Relaxed structures from a DFT study of these cases:
- N on O's site with added F near the interface of amorphous Al2O3 on amorphous InGaZnO4
- N on O's site near the interface of amorphous Al2O3 on amorphous InGaZnO4

They can include metastable forms and reference structures, such as a clean host or a free molecule. Learned potentials proposed many of the starting structures, and made any amorphous part.

A periodic cell (Al52Ga20In20NO157Zn20, charge +1), relaxed in r2SCAN:
270
Lattice="11 0 0 0 11 0 0 0 25.6374" pbc="T T T"
Ga 8.249 3.717 0.339
O 7.583 9.47 0.27
O 0.252 9.92 0.257
In 2.536 3.925 0.492
Zn 6.879 0.232 0.633
Zn 3.57 0.516 0.65
O 5.718 7.165 0.7
Ga 5.664 5.259 1.063
O 8.943 5.296 1.099
In 10.916 6.132 1.097
In 3.527 7.48 1.094
O 1.357 7.716 1.135
In 9.412 9.073 1.131
O 5.873 3.171 1.204
O 3.817 5.357 1.321
O 3.34 9.775 1.507
O 3.09 2.186 1.595
O 8.983 2.632 1.655
Zn 10.893 2.864 1.699
O 0.351 0.954 1.758
Zn 1.483 9.669 1.834
O 5.696 0.241 2.222
O 0.845 4.47 2.162
O 9.741 7.46 2.538
Ga 5.761 2.023 2.59
O 8.811 10.418 2.713
O 6.388 5.449 2.847
Zn 8.53 5.701 2.987
O 4.319 7.739 3.045
Ga 10.39 0.257 3.163
Ga 2.82 1.954 3.37
In 4.332 9.893 3.373
O 0.501 9.723 3.522
Zn 8.715 2.796 3.553
O 1.283 6.719 3.775
O 4.566 2.605 3.913
Ga 1.346 4.843 3.912
In 6.18 7.325 3.935
Ga 10.917 7.934 3.903
O 7.041 1.92 3.953
Zn 4.982 4.602 3.957
O 2.926 0.296 4.072
O 1.585 2.903 4.275
O 9.947 1.47 4.426
O 9.133 4.457 4.369
Zn 3.099 7.072 4.528
In 7.59 10.912 4.526
O 3.193 5.05 4.562
O 6.061 9.395 4.557
O 7.935 6.915 4.952
Zn 1.705 10.137 5.091
O 3.169 8.897 5.208
Ga 5.692 2.263 5.531
Zn 10.874 2.735 5.595
O 6.108 4.103 5.627
O 0.656 4.681 5.738
O 5.002 6.814 5.651
O 10.727 8.065 5.683
O 8.934 10.189 5.923
In 8.145 5.052 6.087
O 6.516 0.777 6.209
In 2.575 3.734 6.158
Zn 0.244 6.358 6.528
In 8.759 8.216 6.537
In 4.847 8.731 6.458
O 4.094 2.269 6.621
Zn 5.144 5.342 6.842
O 1.04 10.496 6.875
O 1.341 2.267 7.036
O 9.656 2.351 7.217
Zn 2.699 0.765 7.313
O 9.455 6.349 7.324
In 9.991 0.209 7.391
O 6.816 8.728 7.515
O 1.615 7.196 7.606
O 4.181 10.401 7.622
O 3.602 4.612 7.839
Ga 0.995 8.881 7.869
In 6.343 10.864 8.115
N 7.558 4.718 8.176
Ga 4.316 2.842 8.441
O 6.288 5.429 8.41
O 10.19 8.989 8.429
O 4.325 7.737 8.538
In 7.999 2.636 8.596
O 8.312 0.334 8.745
In 0.303 2.865 8.747
Zn 2.869 6.319 8.729
O 5.938 1.909 8.766
Zn 9.163 5.571 9.138
O 3.026 1.645 9.201
In 6.303 7.481 9.216
Ga 3.842 9.431 9.266
O 2.017 9.535 9.317
O 10.925 0.857 9.413
O 9.632 3.699 9.67
O 1.614 3.984 9.938
O 5.54 9.863 9.919
Zn 1.679 0.244 10.049
Ga 9.834 8.091 10.022
O 8.136 7.24 10.124
O 4.556 3.475 10.275
O 10.685 6.51 10.307
In 9.286 0.345 10.669
Zn 5.913 2.027 10.738
O 2.949 6.404 10.723
O 7.856 1.926 10.817
Ga 2.753 2.803 10.835
Ga 4.255 5.084 11.084
O 5.542 6.376 11.206
O 9.754 9.426 11.322
In 1.068 5.428 11.466
O 1.983 1.335 11.59
O 3.39 9.379 11.645
In 9.136 3.257 11.716
Zn 7.563 6.593 11.942
Ga 4.26 7.669 11.936
Zn 5.22 10.338 11.894
O 5.224 1.189 12.284
O 10.948 3.803 12.305
O 3.104 4.155 12.263
O 7.968 4.794 12.432
O 5.843 8.578 12.395
O 10.04 1.105 12.599
Ga 0.866 1.273 13.009
Ga 9.834 8.918 13.109
Ga 2.352 9.195 13.234
O 8.312 7.828 13.322
O 0.604 8.297 13.296
O 3.286 7.426 13.454
O 0.901 5.615 13.618
Ga 6.01 1.899 13.762
O 7.829 2.31 13.88
O 5.782 3.762 13.851
O 1.509 10.78 13.87
Zn 3.916 4.236 13.976
Ga 6.739 8.645 13.983
Al 0.1 4.108 14.088
Al 7.645 4.171 14.06
O 6.579 10.44 14.249
O 1.006 2.569 14.26
Al 0.747 7.046 14.554
O 9.571 9.978 14.584
In 9.239 1.043 14.792
O 9.433 4.108 14.815
O 3.15 9.319 15.043
O 7.345 5.635 15.071
O 4.092 5.766 15.348
Al 3.663 7.597 15.294
O 5.721 7.707 15.34
O 5.388 1.518 15.503
O 10.253 7.28 15.464
Al 1.964 10.487 15.623
O 3.127 3.486 15.713
O 1.982 6.897 15.756
Al 6.282 0.022 15.86
Al 5.763 5.843 15.915
Al 8.71 6.49 15.892
Al 1.328 2.55 16.043
O 0.712 4.33 16.012
Al 2.408 5.163 16.104
Al 9.867 8.996 16.055
O 2.229 1.069 16.279
O 10.477 1.989 16.322
O 8.225 8.227 16.335
O 7.942 0.349 16.381
O 0.497 9.702 16.364
Al 4.62 2.824 16.473
Al 9.748 3.658 16.639
O 5.716 4.193 16.775
O 5.566 9.798 16.878
Al 6.568 8.265 17.003
O 8.048 2.926 17.233
O 8.922 5.257 17.176
O 3.936 7.72 17.304
O 6.591 6.439 17.465
Al 7.259 4.468 17.622
O 2.738 10.234 17.673
Al 7.926 1.291 17.863
O 2.512 5.261 17.859
Al 4.183 9.355 17.864
O 4.239 2.038 17.968
O 1.507 2.646 18.023
Al 2.607 1.107 18.144
Al 0.99 9.644 18.082
Al 2.728 6.935 18.355
O 10.308 3.578 18.467
O 6.472 0.647 18.646
O 1.372 8.013 18.58
O 10.184 9.164 18.551
Al 10.898 1.88 18.739
Al 1.148 4.368 18.663
O 0.878 0.277 18.826
O 9.348 0.93 18.824
O 6.809 8.571 18.76
O 0.117 5.81 18.884
Al 9.455 5.112 19.233
Al 7.221 6.848 19.21
O 7.487 4.802 19.35
Al 10.697 7.502 19.299
O 8.956 6.895 19.389
Al 5.093 1.587 19.495
O 4.555 9.388 19.64
Al 9.477 10.367 19.664
Al 6.378 10.035 19.81
O 3.312 0.935 19.893
O 3.462 6.779 19.956
O 1.879 4.284 20.352
O 5.957 6.442 20.393
O 0.469 1.97 20.474
O 5.989 2.859 20.46
O 7.989 10.272 20.523
Al 0.992 0.235 20.732
Al 6.157 4.67 20.812
Al 4.844 7.81 20.766
O 2.075 9.786 20.849
O 5.55 0.409 20.878
O 9.793 4.733 20.946
Al 3.753 10.521 20.948
O 0.121 7.516 21.021
Al 2.955 5.518 21.075
O 10.456 10.406 21.083
Al 1.317 3.047 21.51
O 6.2 8.844 21.463
O 4.377 4.613 21.645
Al 6.598 1.704 21.828
Al 0.058 5.82 21.837
Al 1.672 8.207 21.798
O 3.617 8.257 22.035
Al 7.601 9.661 22.14
O 8.273 2.364 22.242
O 1.826 6.305 22.176
O 7.199 4.883 22.314
Al 8.884 4.222 22.399
O 1.009 0.508 22.533
O 2.704 2.492 22.517
O 0.424 3.997 22.659
O 3.859 10.95 22.756
Al 4.149 3.417 22.938
Al 10.613 10.274 22.88
O 6.976 0.13 23.008
O 9.058 9.101 22.985
O 5.62 2.458 23.124
O 9.772 5.968 23.091
Al 2.472 0.884 23.324
O 0.77 8.897 23.289
O 5.02 6.431 23.637
Al 6.579 5.761 23.733
Al 4.138 7.9 23.664
Al 5.342 10.811 23.724
Al 9.26 7.489 23.769
Al 8.703 1.74 23.866
O 9.998 0.55 24.181
O 9.296 3.555 24.215
O 7.572 7.171 24.214
O 5.361 9.117 24.273
Al 0.079 3.927 24.352
O 4.055 3.489 24.704
O 2.807 8.026 24.772
O 2.123 0.551 24.973
Al 5.705 2.646 25.022
Al 1.029 8.412 25.027
O 6.663 4.584 25.105
O 5.18 0.822 25.175
O 7.494 1.942 25.168
O 0.999 5.152 25.192
O 10.246 7.681 25.231
Al 6.555 8.215 25.24
O 0.547 2.586 25.391
Al 0.423 0.751 25.529

A periodic cell (Al52Ga20In20NO157Zn20, charge +2, net moment 1 μB), relaxed in r2SCAN:
270
Lattice="11 0 0 0 11 0 0 0 25.6374" pbc="T T T"
Ga 8.256 3.702 0.297
O 7.574 9.466 0.272
O 0.24 9.913 0.268
In 2.541 3.925 0.491
Zn 6.861 0.225 0.623
Zn 3.544 0.51 0.629
O 5.71 7.173 0.709
Ga 5.662 5.262 1.045
O 8.953 5.294 1.022
In 10.924 6.126 1.076
In 3.525 7.484 1.099
O 1.353 7.71 1.142
In 9.401 9.066 1.127
O 5.859 3.172 1.202
O 3.819 5.353 1.348
O 3.32 9.785 1.523
O 3.072 2.177 1.59
O 8.982 2.637 1.637
Zn 10.895 2.862 1.683
O 0.343 0.945 1.767
Zn 1.463 9.653 1.85
O 5.705 0.236 2.237
O 0.838 4.471 2.17
O 9.718 7.446 2.533
Ga 5.758 2.022 2.583
O 8.803 10.404 2.734
O 6.389 5.472 2.84
Zn 8.508 5.692 2.876
O 4.296 7.754 3.063
Ga 10.38 0.251 3.167
Ga 2.807 1.95 3.364
In 4.325 9.911 3.376
Zn 8.718 2.789 3.528
O 0.479 9.705 3.55
O 1.253 6.721 3.813
O 4.554 2.61 3.902
Zn 4.941 4.612 3.904
Ga 1.323 4.847 3.923
In 6.165 7.347 3.934
Ga 10.87 7.919 3.921
O 7.036 1.934 3.958
O 2.919 0.303 4.097
O 1.587 2.907 4.288
O 9.139 4.489 4.279
O 9.935 1.469 4.434
Zn 3.072 7.091 4.54
In 7.585 10.917 4.534
O 3.178 5.066 4.583
O 6.039 9.413 4.585
O 7.911 6.967 4.98
Zn 1.691 10.141 5.096
O 3.145 8.899 5.257
Ga 5.688 2.279 5.511
Zn 10.898 2.699 5.595
O 6.077 4.131 5.593
O 5.002 6.846 5.665
O 10.662 8.011 5.711
O 0.632 4.662 5.763
In 8.12 5.079 5.952
O 8.918 10.191 5.951
O 6.523 0.807 6.222
In 2.575 3.733 6.164
In 4.826 8.745 6.491
O 4.099 2.271 6.625
Zn 0.2 6.33 6.554
In 8.727 8.218 6.577
Zn 5.115 5.375 6.822
O 1.033 10.483 6.895
O 1.341 2.262 7.049
O 9.652 2.352 7.245
Zn 2.705 0.758 7.324
In 9.994 0.197 7.409
O 9.364 6.272 7.371
O 6.815 8.735 7.541
O 1.575 7.169 7.639
O 4.187 10.404 7.699
O 3.637 4.622 7.849
Ga 0.999 8.871 7.894
N 7.4 4.57 7.955
In 6.343 10.874 8.112
Ga 4.33 2.837 8.439
O 6.387 5.354 8.396
O 10.187 8.98 8.456
In 8.039 2.576 8.642
O 4.341 7.735 8.576
In 0.287 2.894 8.745
Zn 2.87 6.326 8.743
O 8.316 0.308 8.777
O 5.966 1.922 8.778
O 3.034 1.66 9.202
Zn 9.388 5.644 9.201
In 6.32 7.637 9.323
O 2.005 9.54 9.343
O 10.907 0.894 9.43
Ga 3.839 9.419 9.358
O 9.579 3.787 9.66
O 1.595 4.012 9.929
O 5.613 9.794 9.939
Zn 1.67 0.269 10.034
O 8.185 7.191 10.11
Ga 9.857 8.136 10.081
O 4.564 3.475 10.273
O 10.774 6.585 10.348
In 9.293 0.347 10.709
O 2.976 6.408 10.733
Zn 5.92 2.04 10.752
O 7.88 1.953 10.813
Ga 2.742 2.823 10.818
Ga 4.278 5.084 11.079
O 5.576 6.371 11.16
O 9.739 9.441 11.386
In 1.125 5.455 11.521
O 1.974 1.358 11.574
O 3.464 9.362 11.612
In 9.154 3.264 11.751
Ga 4.308 7.649 11.947
Zn 7.594 6.601 11.966
Zn 5.318 10.302 11.96
O 5.26 1.165 12.279
O 10.965 3.839 12.306
O 3.104 4.17 12.252
O 7.972 4.797 12.433
O 5.918 8.517 12.402
O 10.047 1.127 12.609
Ga 0.881 1.281 13.01
Ga 9.859 8.933 13.188
Ga 2.38 9.184 13.217
O 0.624 8.3 13.32
O 3.308 7.427 13.443
O 8.358 7.81 13.356
O 0.906 5.638 13.655
Ga 6.013 1.916 13.757
O 5.781 3.773 13.82
O 1.546 10.78 13.832
O 7.834 2.315 13.871
Zn 3.913 4.237 13.977
Ga 6.782 8.613 14.024
Al 0.108 4.121 14.106
Al 7.649 4.178 14.065
O 6.565 10.413 14.228
O 1.01 2.577 14.257
Al 0.74 7.068 14.604
O 9.579 9.983 14.659
In 9.24 1.049 14.814
O 9.435 4.104 14.812
O 3.183 9.326 15.017
O 7.347 5.643 15.065
O 4.094 5.765 15.34
Al 3.68 7.603 15.299
O 5.714 7.697 15.342
O 5.38 1.514 15.481
O 10.261 7.301 15.53
Al 1.994 10.496 15.591
O 3.129 3.49 15.705
Al 6.27 0.013 15.838
O 2.003 6.912 15.771
Al 5.764 5.836 15.913
Al 8.706 6.506 15.9
Al 1.335 2.554 16.043
O 0.717 4.335 16.01
Al 2.415 5.169 16.104
Al 9.874 9.015 16.184
O 2.243 1.074 16.261
O 10.483 1.993 16.325
O 8.195 8.233 16.32
O 0.553 9.699 16.332
O 7.919 0.361 16.37
Al 4.619 2.819 16.464
Al 9.743 3.659 16.643
O 5.722 4.184 16.755
O 5.568 9.797 16.87
Al 6.552 8.256 17.01
O 8.046 2.926 17.233
O 8.915 5.256 17.172
O 3.944 7.726 17.308
O 6.584 6.429 17.466
Al 7.254 4.469 17.623
O 2.765 10.248 17.668
Al 7.909 1.292 17.859
O 2.518 5.262 17.858
Al 4.199 9.358 17.873
O 4.245 2.04 17.96
O 1.511 2.642 18.011
Al 1.031 9.653 18.043
Al 2.618 1.111 18.134
Al 2.727 6.939 18.352
O 10.147 9.161 18.408
O 10.309 3.575 18.461
O 6.464 0.643 18.649
O 1.367 8.025 18.572
Al 10.894 1.873 18.72
Al 1.149 4.365 18.655
O 0.875 0.265 18.803
O 9.345 0.918 18.797
O 6.797 8.563 18.761
O 0.116 5.809 18.856
Al 9.454 5.114 19.22
Al 7.217 6.842 19.213
O 7.485 4.809 19.348
Al 10.7 7.495 19.267
O 8.957 6.904 19.368
Al 5.09 1.589 19.493
O 4.556 9.391 19.646
Al 9.473 10.346 19.614
Al 6.376 10.033 19.813
O 3.313 0.94 19.886
O 3.454 6.782 19.955
O 1.871 4.28 20.345
O 5.952 6.442 20.398
O 0.465 1.957 20.453
O 5.982 2.864 20.453
O 7.998 10.258 20.505
Al 0.989 0.222 20.706
Al 6.149 4.671 20.814
Al 4.84 7.811 20.77
O 2.084 9.784 20.838
O 5.551 0.412 20.88
O 9.789 4.74 20.932
Al 3.753 10.528 20.944
O 0.123 7.517 20.991
O 10.466 10.358 21.029
Al 2.946 5.515 21.072
Al 1.304 3.038 21.497
O 6.197 8.849 21.463
O 4.368 4.613 21.649
Al 6.591 1.71 21.819
Al 0.05 5.824 21.823
Al 1.672 8.203 21.784
O 3.612 8.246 22.037
Al 7.604 9.661 22.13
O 8.267 2.359 22.225
O 1.813 6.302 22.17
O 7.197 4.878 22.311
Al 8.886 4.215 22.387
O 0.989 0.496 22.506
O 2.688 2.484 22.513
O 0.407 3.983 22.646
Al 10.607 10.256 22.847
O 3.851 10.95 22.751
Al 4.134 3.408 22.933
O 6.985 0.132 23.007
O 9.06 9.092 22.969
O 5.608 2.45 23.12
O 9.77 5.966 23.083
Al 2.45 0.871 23.307
O 0.769 8.891 23.278
Al 6.578 5.76 23.726
O 5.02 6.436 23.655
Al 4.132 7.901 23.667
Al 5.34 10.815 23.714
Al 8.684 1.712 23.844
Al 9.258 7.484 23.764
O 9.989 0.532 24.164
O 9.291 3.539 24.198
O 7.57 7.17 24.214
Al 0.076 3.909 24.341
O 5.356 9.123 24.271
O 4.047 3.488 24.701
O 2.804 8.03 24.781
O 2.101 0.534 24.957
Al 5.697 2.643 25.017
Al 1.025 8.416 25.021
O 6.654 4.58 25.098
O 5.171 0.817 25.176
O 7.485 1.938 25.158
O 1.005 5.129 25.184
O 10.249 7.679 25.224
Al 6.547 8.213 25.233
O 0.53 2.57 25.388
Al 0.404 0.738 25.521

A periodic cell (Al52Ga20In20NO157Zn20, charge +3, net moment 2 μB), relaxed in r2SCAN:
270
Lattice="11 0 0 0 11 0 0 0 25.6374" pbc="T T T"
Ga 8.296 3.657 0.262
O 7.558 9.454 0.287
O 0.272 9.891 0.277
In 2.529 3.866 0.473
Zn 6.879 0.217 0.694
Zn 3.539 0.507 0.655
O 5.7 7.158 0.703
Ga 5.757 5.26 0.979
O 8.965 5.269 0.969
In 10.933 6.113 1.08
In 3.544 7.48 1.104
O 1.381 7.683 1.15
In 9.404 9.063 1.095
O 5.899 3.159 1.199
O 3.885 5.259 1.429
O 3.129 2.178 1.648
O 9.014 2.597 1.611
O 3.35 9.792 1.58
Zn 10.923 2.84 1.677
O 0.373 0.925 1.762
Zn 1.473 9.61 1.868
O 0.853 4.455 2.172
O 5.844 0.263 2.417
O 9.678 7.453 2.514
Ga 5.834 2.09 2.645
O 8.806 10.421 2.693
O 6.372 5.429 2.827
Zn 8.472 5.708 2.792
O 4.237 7.672 3.09
Ga 10.393 0.227 3.153
Zn 4.441 4.7 3.282
Ga 2.878 1.965 3.429
In 4.342 9.87 3.431
Zn 8.811 2.77 3.503
O 0.475 9.679 3.574
O 1.144 6.718 3.827
O 4.622 2.783 3.928
O 7.099 2.05 4.029
Ga 1.19 4.847 3.958
In 6.096 7.223 3.996
Ga 10.775 7.92 3.953
O 9.293 4.521 4.119
O 3 0.327 4.172
O 1.615 2.912 4.309
O 9.993 1.448 4.427
In 7.496 10.877 4.436
O 3.072 5.116 4.554
Zn 2.958 7.101 4.563
O 6.025 9.293 4.594
O 7.88 6.893 4.999
Zn 1.709 10.162 5.089
O 3.138 8.88 5.271
Ga 5.796 2.348 5.551
Zn 10.989 2.615 5.588
O 4.98 6.757 5.749
O 10.546 7.926 5.748
O 0.593 4.638 5.817
In 8.331 5.009 5.841
O 8.855 10.149 5.861
O 6.419 0.714 6.121
In 2.602 3.794 6.166
O 6.605 3.901 6.308
O 4.154 2.36 6.588
Zn 0.147 6.3 6.638
In 8.624 8.191 6.585
In 4.783 8.676 6.556
Zn 5.312 5.3 6.865
O 0.971 10.474 6.85
O 1.387 2.268 7.048
O 9.627 2.375 7.164
In 9.935 0.175 7.304
Zn 2.722 0.779 7.305
O 9.229 6.08 7.398
O 1.557 7.171 7.635
O 6.774 8.755 7.573
O 4.132 10.414 7.684
O 3.698 4.673 7.823
Ga 0.953 8.875 7.87
In 6.287 10.904 8.049
Ga 4.336 2.876 8.417
O 10.128 8.92 8.407
In 8.033 2.541 8.555
N 6.394 5.649 8.569
O 8.288 0.301 8.689
O 6.005 1.989 8.709
In 0.263 2.902 8.709
Zn 2.907 6.365 8.732
O 4.313 7.825 8.657
O 7.085 4.784 9.125
O 3.08 1.659 9.186
O 10.857 0.899 9.342
Zn 9.305 5.633 9.308
O 1.929 9.57 9.319
Ga 3.769 9.497 9.404
In 6.296 7.855 9.478
O 9.51 3.732 9.584
O 1.584 3.997 9.891
O 5.575 9.931 9.93
Zn 1.601 0.299 9.993
Ga 9.862 8.14 10.078
O 4.567 3.499 10.248
O 8.172 7.269 10.157
O 10.746 6.565 10.33
In 9.271 0.336 10.644
Zn 5.919 2.067 10.722
O 2.971 6.397 10.726
O 7.859 1.919 10.751
Ga 2.745 2.818 10.792
Ga 4.278 5.084 11.11
O 5.562 6.37 11.26
O 9.783 9.468 11.353
O 1.934 1.365 11.529
In 1.12 5.439 11.496
O 3.424 9.377 11.563
In 9.126 3.201 11.747
Ga 4.274 7.662 11.94
Zn 7.596 6.571 11.98
Zn 5.254 10.372 11.985
O 3.089 4.147 12.238
O 5.205 1.233 12.255
O 10.931 3.844 12.264
O 5.875 8.589 12.335
O 7.982 4.774 12.407
O 10.025 1.141 12.55
Ga 0.857 1.286 12.981
Ga 9.841 8.948 13.156
Ga 2.343 9.196 13.202
O 8.319 7.853 13.309
O 0.6 8.301 13.291
O 3.275 7.454 13.428
O 0.896 5.631 13.624
Ga 5.987 1.942 13.743
O 7.817 2.314 13.823
O 5.774 3.8 13.806
O 1.519 10.79 13.815
Zn 3.898 4.238 13.97
Al 7.648 4.184 14.048
Ga 6.739 8.641 13.972
Al 0.089 4.119 14.073
O 1 2.582 14.226
O 6.516 10.438 14.197
Al 0.724 7.062 14.57
O 9.566 10.006 14.619
In 9.219 1.069 14.802
O 9.422 4.08 14.788
O 7.349 5.66 15.035
O 3.16 9.339 15
O 4.083 5.78 15.318
Al 3.658 7.616 15.29
O 5.707 7.716 15.308
O 5.365 1.534 15.466
O 10.237 7.307 15.481
Al 1.974 10.504 15.584
O 3.117 3.499 15.694
O 1.981 6.916 15.746
Al 6.247 0.027 15.82
Al 5.76 5.848 15.884
Al 8.688 6.521 15.904
Al 1.323 2.556 16.021
O 0.7 4.336 15.989
Al 2.397 5.176 16.089
Al 9.863 9.024 16.125
O 2.236 1.081 16.247
O 7.9 0.366 16.348
O 10.478 1.992 16.298
O 8.197 8.254 16.314
O 0.527 9.708 16.327
Al 4.607 2.833 16.46
Al 9.746 3.66 16.628
O 5.718 4.197 16.734
O 5.556 9.807 16.857
Al 6.55 8.274 16.991
O 8.044 2.923 17.213
O 8.915 5.255 17.152
O 3.934 7.732 17.29
O 6.591 6.444 17.435
Al 7.255 4.465 17.602
O 2.751 10.249 17.655
Al 7.91 1.288 17.846
O 2.51 5.266 17.841
Al 4.188 9.364 17.865
O 4.242 2.043 17.954
O 1.503 2.642 18.003
Al 1.012 9.649 18.043
Al 2.611 1.112 18.125
Al 2.728 6.938 18.346
O 10.161 9.159 18.449
O 10.304 3.573 18.451
O 6.466 0.643 18.646
O 1.371 8.023 18.57
Al 10.895 1.875 18.728
Al 1.154 4.364 18.652
O 6.795 8.568 18.748
O 0.876 0.266 18.809
O 9.345 0.917 18.789
O 0.119 5.804 18.867
Al 9.455 5.108 19.216
Al 7.218 6.846 19.192
O 7.48 4.803 19.328
Al 10.7 7.496 19.271
O 8.956 6.895 19.362
Al 5.089 1.587 19.486
O 4.558 9.39 19.64
Al 9.48 10.352 19.623
Al 6.383 10.034 19.804
O 3.318 0.937 19.883
O 3.463 6.776 19.945
O 1.895 4.271 20.336
O 5.96 6.44 20.387
O 0.472 1.956 20.461
O 5.978 2.859 20.457
O 8.001 10.257 20.506
Al 0.997 0.219 20.711
Al 6.16 4.668 20.795
Al 4.846 7.81 20.754
O 2.094 9.782 20.85
O 5.556 0.407 20.881
O 9.793 4.726 20.929
Al 3.765 10.529 20.945
O 0.122 7.512 20.998
O 10.469 10.367 21.043
Al 2.96 5.511 21.067
Al 1.329 3.035 21.491
O 6.202 8.842 21.464
O 4.383 4.614 21.662
Al 6.59 1.7 21.811
Al 0.058 5.812 21.817
Al 1.681 8.192 21.777
O 3.621 8.228 22.035
Al 7.614 9.649 22.126
O 8.267 2.34 22.218
O 1.823 6.295 22.162
O 7.21 4.863 22.293
Al 8.894 4.184 22.375
O 1.003 0.487 22.52
O 2.704 2.477 22.524
O 0.433 3.983 22.639
Al 10.623 10.241 22.849
O 3.873 10.942 22.764
Al 4.15 3.402 22.939
O 7.009 0.124 23.021
O 9.071 9.079 22.973
O 5.608 2.413 23.137
O 9.786 5.944 23.092
Al 2.468 0.861 23.31
O 0.788 8.877 23.284
Al 6.6 5.754 23.697
O 5.038 6.427 23.686
Al 4.145 7.892 23.66
Al 5.36 10.813 23.734
Al 8.678 1.661 23.827
Al 9.276 7.467 23.759
O 10.004 0.509 24.18
O 9.317 3.5 24.183
O 7.585 7.158 24.219
Al 0.093 3.905 24.328
O 5.361 9.114 24.273
O 4.068 3.479 24.718
O 2.828 8.014 24.797
O 2.128 0.529 24.969
Al 5.714 2.609 25.026
Al 1.043 8.396 25.019
O 6.684 4.563 25.067
O 5.195 0.785 25.234
O 7.499 1.919 25.156
O 1.03 5.118 25.191
O 10.269 7.664 25.225
Al 6.55 8.201 25.221
O 0.578 2.567 25.385
Al 0.422 0.72 25.518
